Relaxed structures from a DFT study of these cases:
- Hf on Ga's site with added H near the interface of amorphous HfO2 on amorphous InGaZnO4
- Hf on Ga's site near the interface of amorphous HfO2 on amorphous InGaZnO4

They can include metastable forms and reference structures, such as a clean host or a free molecule. Learned potentials proposed many of the starting structures, and made any amorphous part.

A periodic cell (Ga19HHf41In20O160Zn20, charge +2), relaxed in r2SCAN:
261
Lattice="11 0 0 0 11 0 0 0 26.3517" pbc="T T T"
O 7.808 1.048 0.067
O 5.993 8.404 0.131
In 1.685 9.326 0.226
O 4.334 5.705 0.442
O 5.142 0.088 0.466
Ga 0.83 4.353 0.723
O 3.388 8.272 0.682
In 9.464 2.185 0.87
O 10.339 5.609 0.88
Zn 5.2 2.026 0.993
O 0.182 7.969 1.134
Zn 6.937 7.514 1.608
O 7.588 9.78 1.553
O 7.14 5.445 1.703
In 4.812 9.566 1.825
In 1.86 1.056 1.887
In 9.666 9.57 1.859
O 0.722 10.303 1.861
O 0.742 2.858 1.988
O 1.798 5.372 2.017
Zn 7.226 0.598 2.079
O 3.631 2.171 2.199
Ga 8.963 5.529 2.224
In 3.603 6.6 2.197
O 8.748 7.466 2.313
O 6.584 2.427 2.354
Ga 0.629 6.798 2.499
O 9.219 0.895 2.649
O 9.207 3.688 2.622
O 5.31 7.746 2.808
O 3.192 10.465 2.836
Zn 2.917 3.787 2.906
Zn 6.155 4.211 2.889
O 1.978 7.827 3.177
O 5.828 10.862 3.427
O 4.486 4.884 3.493
Ga 1.624 9.629 3.572
Zn 4.227 0.97 3.698
O 10.427 5.952 3.652
Zn 8.146 2.46 3.798
In 0.086 3.875 3.766
O 10.293 9.306 3.933
O 1.229 0.617 4.093
In 9.082 7.618 4.517
In 10.192 0.394 4.566
O 1.968 3.969 4.62
O 7.632 5.989 4.559
In 5.759 7.125 4.748
Ga 6.823 10.363 4.858
O 6.813 3.258 5.02
O 3.666 6.76 5.049
O 7.239 8.628 5.034
O 8.182 0.638 5.238
O 10.199 2.636 5.16
O 3.771 1.77 5.402
O 2.068 9.436 5.459
In 3.643 4.72 5.584
Ga 7.273 4.791 5.909
Zn 5.495 2.153 6.027
In 2.038 0.646 6.059
Ga 2.99 8.003 6.155
O 5.997 0.103 6.364
O 5.62 5.515 6.381
O 9.918 7.561 6.467
O 10.969 10.773 6.491
Zn 0.392 8.833 6.703
O 4.733 8.487 6.77
Ga 10.692 3.072 6.876
Ga 7.815 1.007 7.059
O 0.13 4.78 7.368
O 8.393 4.915 7.378
O 1.813 7.441 7.439
Ga 9.826 6.111 7.539
Ga 4.856 10.179 7.456
O 1.07 1.961 7.575
O 9.274 2.18 7.735
O 6.565 2.302 7.668
O 3.252 4.293 7.658
Zn 5.571 6.968 7.708
O 3.143 10.816 7.733
Zn 1.777 5.609 8.078
O 8.479 10.677 8.164
In 10.477 0.453 8.419
O 7.196 7.266 8.69
Zn 2.303 2.658 8.839
In 7.935 3.482 8.921
O 0.656 9.61 8.863
O 5.699 10.484 9.071
Ga 4.415 4.453 9.239
O 4.579 6.312 9.234
In 7.668 9.153 9.215
Ga 2.426 9.961 9.225
Zn 5.705 1.453 9.334
O 10.335 6.689 9.287
O 4.145 2.603 9.537
O 3.685 8.727 9.786
O 6.244 4.437 10.021
O 2.352 5.339 10.024
Ga 10.99 8.327 10.037
O 7.354 1.9 10.248
O 10.341 0.921 10.41
Ga 3.142 7.024 10.418
O 9.236 3.918 10.501
In 6.386 6.589 10.587
O 9.368 9.052 10.571
O 2.782 0.013 10.698
Ga 9.761 5.657 10.726
O 1.648 2.596 10.765
O 6.535 8.813 11.015
Hf 4.876 9.966 10.996
O 1.467 7.871 11.059
In 8.536 0.586 11.308
Zn 0.934 0.599 11.499
Ga 1.777 4.3 11.544
O 8.293 6.397 11.54
O 5.336 0.788 11.574
In 3.57 1.891 11.598
Zn 6.753 3.179 11.713
O 4.497 6.812 11.811
O 0.113 5.159 11.872
O 3.628 3.996 11.989
In 9.909 3.206 12.425
In 8.763 8.395 12.517
O 0.495 9.975 12.562
H 4.242 8.323 12.789
O 8.067 2.108 12.855
Ga 4.496 5.313 12.872
O 4.378 9.294 12.918
Ga 1.158 8.322 12.966
O 8.325 10.457 12.991
O 10.998 1.59 13.103
O 6.2 4.493 13.064
O 10.522 7.452 13.323
O 2.903 1.02 13.43
O 1.39 3.925 13.491
O 2.111 6.767 13.544
Zn 7.8 5.738 13.585
O 7.298 7.576 13.656
O 9.467 4.602 13.92
Zn 10.492 10.777 13.926
Hf 0.338 5.666 14.103
Zn 6.11 8.888 14.127
Hf 1.562 2.148 14.428
Zn 3.283 10.34 14.389
Hf 7.648 0.944 14.609
O 4.298 5.518 14.699
O 1.934 8.927 14.848
O 5.839 2.186 15.123
Hf 5.717 4.212 15.333
O 6.551 10.397 15.301
O 9.289 0.03 15.367
Hf 3.036 7.119 15.387
O 4.717 8.227 15.384
O 7.356 5.219 15.54
O 0.916 0.37 15.607
O 8.588 2.402 15.747
O 2.97 2.763 15.813
O 0.241 2.913 15.813
O 10.25 6.031 15.824
O 1.684 5.57 15.88
Hf 9.152 4.344 16.146
O 4.054 10.739 16.151
Hf 4.517 1.557 16.602
Hf 10.225 1.315 16.673
Hf 1.08 9.655 16.793
Hf 5.675 9.221 16.9
O 7.332 8.077 17.004
O 2.228 7.823 17.178
O 10.622 8.22 17.16
O 5.357 4.199 17.256
Hf 1.753 3.466 17.398
Hf 0.51 6.4 17.452
O 10.792 4.326 17.634
O 10.402 10.603 17.833
O 8.227 4.734 17.895
O 4.914 7.475 17.894
O 5.815 1.464 18.066
Hf 6.659 6.211 18.138
Hf 8.892 8.781 18.175
O 2.243 10.278 18.229
O 0.972 1.887 18.314
O 9.27 2.002 18.329
O 3.407 2.411 18.299
O 2.014 5.203 18.573
O 7.827 10.439 18.583
O 5.029 9.912 18.725
Hf 3.417 8.512 19.055
Hf 5.173 3.291 19.197
O 7.993 7.227 19.248
Hf 9.702 3.83 19.3
O 10.477 6.138 19.31
Hf 2.457 0.86 19.634
O 5.701 5.355 19.642
Hf 9.53 0.445 19.659
O 1.537 7.817 19.723
Hf 6.203 0.266 19.844
O 9.863 8.982 19.987
O 6.769 2.558 20.201
O 4.462 1.307 20.371
Hf 1.273 5.797 20.394
O 0.417 0.232 20.544
O 8.495 4.817 20.508
O 2.848 9.984 20.604
O 0.336 4.027 20.658
O 4.149 7.638 20.699
O 9.576 2.246 20.787
O 4.091 3.867 20.801
Hf 9.164 6.699 20.931
O 8.012 0.192 20.973
Hf 0.67 9.175 21.077
O 2.171 2.034 21.314
O 5.9 9.942 21.52
Hf 4.576 5.751 21.608
Hf 7.482 3.57 21.788
O 0.057 7.026 21.768
Hf 0.288 2.256 21.869
O 7.843 7.84 21.898
O 2.451 5.942 21.995
Hf 4.033 2.356 22.313
O 6.42 5.233 22.266
Hf 4.071 9.242 22.276
Hf 7.812 9.789 22.44
O 1.987 8.705 22.606
O 10.024 9.579 22.567
O 3.924 0.245 22.838
O 6.071 2.445 22.882
O 8.855 5.587 22.851
O 5.004 7.404 23.111
O 4.064 4.314 23.21
O 8.627 2.89 23.317
O 0.54 0.829 23.437
O 0.329 3.417 23.508
Hf 1.453 6.974 23.469
Hf 7.174 6.72 23.573
O 8.451 0.097 24.041
O 7.185 8.748 24.15
O 3.188 2.142 24.288
Hf 9.614 4.428 24.382
Hf 10.339 10.43 24.388
O 3.88 9.283 24.518
O 6.056 0.298 24.552
Hf 7.21 2.007 24.607
O 0.016 6.031 24.597
O 2.88 6.358 24.719
Hf 4.06 0.262 24.864
O 5.823 5.833 24.887
O 0.547 8.632 24.895
Hf 1.136 2.082 24.989
Hf 3.942 4.354 25.177
O 8.433 6.336 25.261
Hf 4.516 7.429 25.32
O 5.506 3.051 25.713
O 8.179 3.6 25.675
Hf 7.208 10.028 25.805
O 10.735 0.819 25.918
O 10.696 3.355 25.926
Hf 10.098 7.28 25.885
O 9.247 9.253 25.927
O 2.203 3.702 26.008
O 2.325 0.402 26.112
Zn 6.798 4.856 26.255

A periodic cell (Ga19HHf41In20O160Zn20, charge +2), relaxed in r2SCAN:
261
Lattice="11 0 0 0 11 0 0 0 26.3517" pbc="T T T"
O 7.873 1.058 0.07
O 6.04 8.396 0.129
In 1.731 9.308 0.212
O 4.408 5.671 0.434
O 5.207 0.094 0.46
Ga 0.85 4.353 0.678
O 3.428 8.247 0.677
O 10.34 5.58 0.834
In 9.552 2.139 0.877
Zn 5.254 2.032 0.997
O 0.201 7.935 1.169
O 7.627 9.774 1.549
Zn 6.954 7.495 1.605
O 7.149 5.417 1.743
In 4.848 9.574 1.8
In 1.89 1.04 1.861
O 0.748 2.839 1.941
In 9.699 9.547 1.873
O 0.778 10.262 1.86
O 1.813 5.377 1.966
Zn 7.281 0.606 2.067
O 3.65 2.175 2.162
Ga 8.995 5.504 2.161
In 3.652 6.57 2.156
O 6.596 2.409 2.418
O 8.726 7.423 2.387
Ga 0.675 6.787 2.543
O 9.279 0.839 2.639
O 9.209 3.662 2.602
Zn 2.898 3.786 2.836
O 5.318 7.76 2.809
O 3.235 10.481 2.809
Zn 6.171 4.201 2.977
O 2.056 7.77 3.24
O 5.84 10.883 3.41
O 4.456 4.854 3.49
Ga 1.688 9.615 3.54
O 10.428 5.923 3.641
Zn 4.263 1.019 3.675
In 0.069 3.835 3.727
Zn 8.17 2.487 3.864
O 10.345 9.267 3.936
O 1.254 0.647 4.064
O 1.935 3.972 4.545
In 9.096 7.589 4.543
In 10.226 0.364 4.556
In 5.794 7.349 4.778
Ga 6.861 10.459 4.835
O 7.459 6.09 4.914
O 6.8 3.345 5.036
O 7.332 8.747 4.981
O 10.163 2.644 5.145
O 8.209 0.718 5.234
O 3.871 6.672 5.238
O 3.809 1.878 5.385
O 2.201 9.485 5.374
In 3.621 4.593 5.545
In 2.081 0.654 6.016
Zn 5.553 2.153 6.045
Ga 3.035 8.031 6.091
Ga 7.17 4.763 6.154
O 6.005 0.126 6.358
O 9.923 7.522 6.474
O 0.016 10.734 6.461
O 4.809 8.512 6.744
Zn 0.372 8.816 6.728
Ga 10.713 3.086 6.845
O 5.523 5.079 6.992
Ga 7.866 0.986 7.088
O 0.119 4.794 7.38
O 1.833 7.54 7.359
O 1.089 1.954 7.475
O 8.386 4.913 7.54
Ga 4.878 10.208 7.474
O 3.075 4.362 7.578
Ga 9.812 6.105 7.587
O 9.341 2.154 7.745
O 6.647 2.292 7.681
O 3.128 10.741 7.679
Zn 5.452 7.022 7.809
Zn 1.744 5.743 8.064
O 8.53 10.602 8.104
In 10.528 0.434 8.399
Zn 2.263 2.866 8.679
Ga 4.724 4.401 8.703
O 0.595 9.54 8.84
O 6.99 7.442 8.898
In 8.071 3.362 9.037
O 5.66 10.534 9.105
Ga 2.371 9.89 9.154
O 4.162 2.687 9.313
O 4.534 6.19 9.31
O 10.225 6.763 9.331
Zn 5.747 1.517 9.363
In 7.574 9.32 9.373
O 3.71 8.769 9.806
O 6.322 4.285 9.925
O 2.051 5.73 9.997
Ga 10.907 8.382 10.133
O 7.49 1.713 10.27
O 10.51 0.815 10.403
O 2.682 0.106 10.545
O 1.532 2.894 10.521
Ga 3.183 7.098 10.479
O 9.33 3.92 10.591
In 6.365 6.311 10.579
O 9.271 9.076 10.709
Ga 9.688 5.708 10.765
O 1.45 8.1 11.127
Hf 4.597 10.271 11.061
O 6.486 9.335 11.266
In 3.321 2.153 11.383
Ga 1.603 4.55 11.36
In 8.806 0.624 11.493
O 5.158 1.188 11.514
O 8.209 6.421 11.591
Zn 0.952 0.445 11.687
Zn 6.538 2.874 11.78
O 0.045 5.372 11.943
O 4.627 6.846 11.863
O 3.325 4.158 12.037
H 6.97 9.826 12.02
In 9.861 3.271 12.562
O 0.2 9.896 12.637
In 8.743 8.377 12.704
O 4.216 9.578 12.832
O 7.962 2.107 12.927
Ga 4.427 5.29 12.865
O 6.101 4.441 12.996
Ga 1.09 8.312 13.008
O 7.986 10.431 12.992
O 2.505 1.057 13.108
O 10.699 1.475 13.11
O 1.018 3.816 13.515
O 2.054 6.694 13.488
O 10.448 7.47 13.483
Zn 5.437 8.225 13.455
Zn 7.67 5.712 13.633
O 7.156 7.575 13.715
O 9.358 4.661 13.989
Zn 10.345 10.699 14.082
Hf 0.279 5.681 14.157
Zn 3.17 10.408 14.203
Hf 1.407 2.108 14.462
Hf 7.411 0.964 14.652
O 4.281 5.554 14.69
O 1.868 8.881 14.746
O 5.645 2.249 15.046
Hf 2.999 7.141 15.311
O 4.702 8.241 15.284
Hf 5.635 4.226 15.394
O 8.964 10.884 15.4
O 0.673 0.327 15.517
O 7.315 5.172 15.591
O 8.407 2.356 15.742
O 6.072 10.828 15.73
O 2.862 2.636 15.779
O 1.672 5.609 15.842
O 0.045 2.805 15.879
O 10.218 6.002 15.915
O 3.317 10.787 16.066
Hf 9.161 4.283 16.182
Hf 4.534 1.279 16.532
Hf 9.987 1.185 16.605
Hf 5.828 9.038 16.78
Hf 1.268 9.728 16.756
O 7.503 8.047 16.917
O 2.368 7.858 17.143
O 10.783 8.252 17.136
O 5.355 4.261 17.313
Hf 1.763 3.367 17.457
Hf 0.58 6.397 17.458
O 10.868 4.319 17.648
O 10.473 10.605 17.817
O 8.275 4.651 17.93
O 5.054 7.4 17.874
O 5.853 1.469 18.037
Hf 9.023 8.755 18.148
O 3.462 2.289 18.232
Hf 6.729 6.123 18.167
O 9.305 1.984 18.316
O 2.241 10.253 18.356
O 5.093 9.916 18.52
O 1.019 1.957 18.587
O 2.095 5.142 18.552
O 7.946 10.406 18.56
Hf 3.53 8.498 19.024
Hf 5.206 3.213 19.153
O 8.09 7.199 19.211
Hf 9.809 3.789 19.309
O 10.569 6.126 19.311
Hf 9.651 0.417 19.659
Hf 2.54 0.846 19.675
O 5.814 5.293 19.688
O 1.652 7.769 19.693
Hf 6.3 0.248 19.756
O 9.97 8.946 19.973
O 6.827 2.502 20.169
O 4.539 1.274 20.355
Hf 1.374 5.765 20.379
O 8.603 4.787 20.523
O 0.503 0.175 20.602
O 2.982 9.928 20.616
O 0.409 4.027 20.702
O 4.261 7.596 20.655
O 9.67 2.21 20.768
O 4.146 3.827 20.779
O 8.095 0.168 20.934
Hf 9.247 6.691 20.921
Hf 0.782 9.125 21.049
O 2.254 2 21.369
O 5.972 9.923 21.446
Hf 4.669 5.714 21.585
Hf 7.533 3.533 21.742
O 0.153 7.015 21.75
Hf 0.365 2.241 21.874
O 7.901 7.832 21.868
O 2.544 5.924 21.984
Hf 4.114 2.332 22.309
O 6.508 5.202 22.275
Hf 4.17 9.223 22.254
Hf 7.882 9.779 22.409
O 2.072 8.68 22.607
O 10.069 9.548 22.571
O 4.016 0.226 22.835
O 6.149 2.421 22.876
O 8.951 5.633 22.852
O 5.075 7.382 23.091
O 4.146 4.286 23.197
O 8.703 2.892 23.273
O 0.597 0.812 23.446
Hf 1.532 6.947 23.449
O 0.402 3.401 23.511
Hf 7.248 6.718 23.56
O 8.514 0.105 24.031
O 7.236 8.757 24.131
O 3.26 2.129 24.294
Hf 9.671 4.427 24.357
Hf 10.394 10.413 24.374
O 3.961 9.266 24.515
O 6.124 0.302 24.558
Hf 7.295 2.003 24.584
O 0.099 6.012 24.6
O 2.954 6.329 24.713
Hf 4.128 0.245 24.859
O 5.897 5.835 24.883
O 0.61 8.618 24.892
Hf 1.195 2.063 24.985
Hf 3.988 4.33 25.157
O 8.494 6.368 25.252
Hf 4.585 7.413 25.294
O 8.21 3.627 25.621
O 5.563 3.054 25.723
Hf 7.267 10.023 25.796
O 10.811 0.79 25.931
O 10.727 3.326 25.901
Hf 10.163 7.272 25.864
O 9.304 9.248 25.93
O 2.243 3.696 25.994
O 2.388 0.373 26.104
Zn 6.795 4.813 26.28

A periodic cell (Ga19HHf41In20O160Zn20, charge +2), relaxed in r2SCAN:
261
Lattice="11 0 0 0 11 0 0 0 26.3517" pbc="T T T"
O 7.878 1.064 0.066
O 6.045 8.437 0.102
In 1.715 9.362 0.231
O 4.401 5.707 0.424
O 5.191 0.126 0.472
O 3.431 8.31 0.65
Ga 0.885 4.367 0.712
In 9.541 2.179 0.86
O 10.402 5.628 0.877
Zn 5.229 2.054 0.969
O 0.214 7.987 1.154
Zn 6.977 7.513 1.548
O 7.645 9.792 1.541
O 7.189 5.454 1.652
In 4.867 9.595 1.807
In 1.908 1.086 1.894
In 9.708 9.547 1.869
O 0.765 10.317 1.893
O 0.78 2.878 1.988
O 1.852 5.399 2.006
Zn 7.264 0.612 2.066
In 3.619 6.655 2.099
O 3.676 2.228 2.215
Ga 9.01 5.539 2.199
O 8.754 7.458 2.339
O 6.585 2.441 2.365
Ga 0.669 6.816 2.522
O 9.247 3.706 2.59
O 9.228 0.948 2.682
O 5.335 7.752 2.748
Zn 6.16 4.237 2.79
O 3.247 10.511 2.823
Zn 2.983 3.858 2.906
O 2.033 7.843 3.191
O 5.876 10.864 3.424
O 4.575 4.995 3.536
Ga 1.714 9.661 3.577
Zn 4.292 1.006 3.695
O 10.466 5.959 3.656
Zn 8.176 2.49 3.756
In 0.108 3.876 3.764
O 10.244 9.302 3.955
O 1.231 0.639 4.097
In 9.051 7.603 4.53
In 10.191 0.384 4.576
O 2.005 4.022 4.595
O 7.661 5.905 4.558
In 5.77 6.947 4.609
Ga 6.821 10.295 4.869
O 6.903 3.175 5.068
O 7.141 8.534 5.06
O 10.202 2.663 5.17
O 3.74 6.82 5.194
O 8.194 0.531 5.285
O 3.779 1.803 5.399
O 2.146 9.502 5.454
In 3.625 4.754 5.625
Ga 7.308 4.725 5.935
Zn 5.514 2.149 6.007
In 2.021 0.7 6.057
Ga 2.99 8.07 6.233
O 5.958 0.078 6.343
O 5.634 5.416 6.413
O 9.864 7.568 6.481
O 10.978 10.772 6.514
Zn 0.334 8.843 6.718
Ga 10.646 3.122 6.895
Ga 7.803 0.996 7.064
O 4.572 8.514 7.195
O 0.091 4.825 7.416
O 8.378 4.912 7.427
O 1.725 7.507 7.43
Ga 4.813 10.299 7.5
O 1.032 2.006 7.562
Ga 9.773 6.151 7.597
O 9.244 2.188 7.737
O 6.547 2.28 7.678
O 3.181 4.364 7.681
Zn 5.619 6.901 7.665
O 3.082 10.901 7.766
Zn 1.71 5.703 8.144
O 8.439 10.67 8.191
In 10.434 0.483 8.432
O 7.175 7.3 8.7
Zn 2.23 2.758 8.829
H 4.064 8.39 8.934
O 0.58 9.649 8.929
In 7.912 3.461 8.98
O 5.612 10.565 9.142
Ga 4.439 4.484 9.152
Ga 2.331 10.052 9.228
Zn 5.677 1.529 9.336
O 4.493 6.361 9.256
O 10.266 6.773 9.341
In 7.546 9.207 9.279
O 4.087 2.651 9.523
O 3.605 8.706 9.749
O 6.201 4.46 9.896
O 2.206 5.41 10.077
Ga 10.89 8.414 10.143
O 7.353 1.855 10.281
O 10.331 0.924 10.433
O 9.25 3.945 10.493
In 6.338 6.563 10.557
Ga 3.058 6.981 10.61
O 2.83 0.004 10.694
O 1.545 2.639 10.733
O 9.236 9.104 10.665
Ga 9.686 5.703 10.754
O 6.356 8.81 11.022
O 1.443 7.981 11.091
Hf 4.806 10.154 11.157
In 8.567 0.525 11.372
Zn 0.872 0.646 11.638
In 3.447 1.981 11.558
Ga 1.637 4.33 11.568
O 8.203 6.413 11.571
O 5.302 1.02 11.701
Zn 6.534 2.857 11.861
O 0.023 5.229 11.913
O 4.522 6.764 11.868
O 3.472 4.025 12.018
In 9.782 3.211 12.445
O 0.315 9.967 12.541
In 8.59 8.392 12.628
O 8.001 2.05 12.902
Ga 4.474 5.224 12.88
O 4.185 9.455 12.86
O 6.139 4.385 13.04
Ga 1.067 8.34 12.994
O 8.008 10.422 13.007
O 10.812 1.58 13.157
O 2.603 1.036 13.253
O 10.404 7.481 13.348
O 1.228 3.896 13.518
O 2.022 6.715 13.453
Zn 5.454 8.2 13.523
Zn 7.711 5.656 13.608
O 7.134 7.491 13.742
O 9.401 4.589 13.95
Zn 10.371 10.74 13.979
Hf 0.249 5.695 14.107
Zn 3.173 10.367 14.225
Hf 1.45 2.147 14.481
Hf 7.443 0.909 14.639
O 4.282 5.53 14.689
O 1.835 8.869 14.751
O 5.67 2.231 15.064
Hf 2.978 7.129 15.289
O 4.693 8.214 15.331
Hf 5.643 4.204 15.413
O 9.023 10.865 15.363
O 0.702 0.328 15.509
O 7.341 5.12 15.562
O 8.445 2.327 15.713
O 6.103 10.801 15.73
O 2.913 2.646 15.822
O 1.655 5.622 15.815
O 0.092 2.817 15.89
O 10.205 5.997 15.872
O 3.35 10.747 16.094
Hf 9.174 4.261 16.171
Hf 4.546 1.262 16.54
Hf 10.021 1.175 16.574
Hf 5.828 9.033 16.802
Hf 1.272 9.727 16.753
O 7.501 8.033 16.925
O 2.368 7.848 17.135
O 10.777 8.246 17.125
O 5.39 4.291 17.338
Hf 0.576 6.396 17.433
Hf 1.78 3.369 17.474
O 10.878 4.332 17.64
O 10.485 10.604 17.807
O 8.291 4.652 17.921
O 5.065 7.406 17.916
O 5.868 1.476 18.038
Hf 9.027 8.754 18.145
Hf 6.734 6.123 18.182
O 9.331 1.99 18.289
O 3.478 2.287 18.252
O 2.234 10.253 18.365
O 2.106 5.154 18.543
O 5.095 9.931 18.53
O 7.952 10.407 18.548
O 1.032 1.968 18.607
Hf 3.533 8.504 19.028
Hf 5.217 3.218 19.16
O 8.104 7.203 19.215
Hf 9.819 3.793 19.297
O 10.582 6.138 19.305
Hf 9.667 0.428 19.639
Hf 2.556 0.85 19.677
O 5.832 5.301 19.714
O 1.664 7.781 19.699
Hf 6.314 0.258 19.754
O 9.98 8.957 19.968
O 6.844 2.514 20.166
O 4.559 1.286 20.365
Hf 1.383 5.776 20.37
O 8.62 4.795 20.519
O 0.511 0.188 20.606
O 2.996 9.941 20.618
O 9.688 2.215 20.749
O 0.419 4.038 20.702
O 4.267 7.61 20.664
O 4.153 3.839 20.781
O 8.113 0.176 20.919
Hf 9.263 6.698 20.914
Hf 0.79 9.138 21.044
O 2.266 2.008 21.37
O 5.988 9.936 21.448
Hf 4.676 5.727 21.588
Hf 7.538 3.554 21.737
O 0.163 7.029 21.747
Hf 0.377 2.245 21.865
O 7.915 7.84 21.86
O 2.55 5.936 21.98
Hf 4.124 2.346 22.311
O 6.519 5.219 22.284
Hf 4.182 9.243 22.251
Hf 7.901 9.788 22.394
O 2.079 8.698 22.604
O 10.081 9.563 22.569
O 4.029 0.247 22.835
O 6.162 2.432 22.874
O 8.967 5.645 22.853
O 5.09 7.406 23.091
O 4.157 4.302 23.198
O 8.72 2.902 23.25
Hf 1.541 6.967 23.441
O 0.613 0.827 23.452
O 0.415 3.411 23.51
Hf 7.266 6.735 23.555
O 8.521 0.126 24.02
O 7.265 8.771 24.12
O 3.267 2.143 24.296
Hf 9.708 4.427 24.333
Hf 10.407 10.429 24.368
O 3.966 9.289 24.498
O 6.127 0.312 24.564
Hf 7.316 2 24.566
O 0.108 6.031 24.594
O 2.964 6.351 24.703
Hf 4.132 0.261 24.86
O 5.904 5.86 24.873
O 0.619 8.643 24.894
Hf 1.21 2.083 24.995
Hf 4.006 4.357 25.161
O 8.505 6.368 25.26
Hf 4.591 7.442 25.274
O 8.26 3.605 25.61
O 5.584 3.084 25.711
Hf 7.29 10.038 25.784
O 10.807 0.818 25.929
O 10.762 3.363 25.919
Hf 10.176 7.283 25.864
O 9.314 9.263 25.918
O 2.272 3.709 26.015
O 2.392 0.414 26.125
Zn 6.875 4.839 26.202
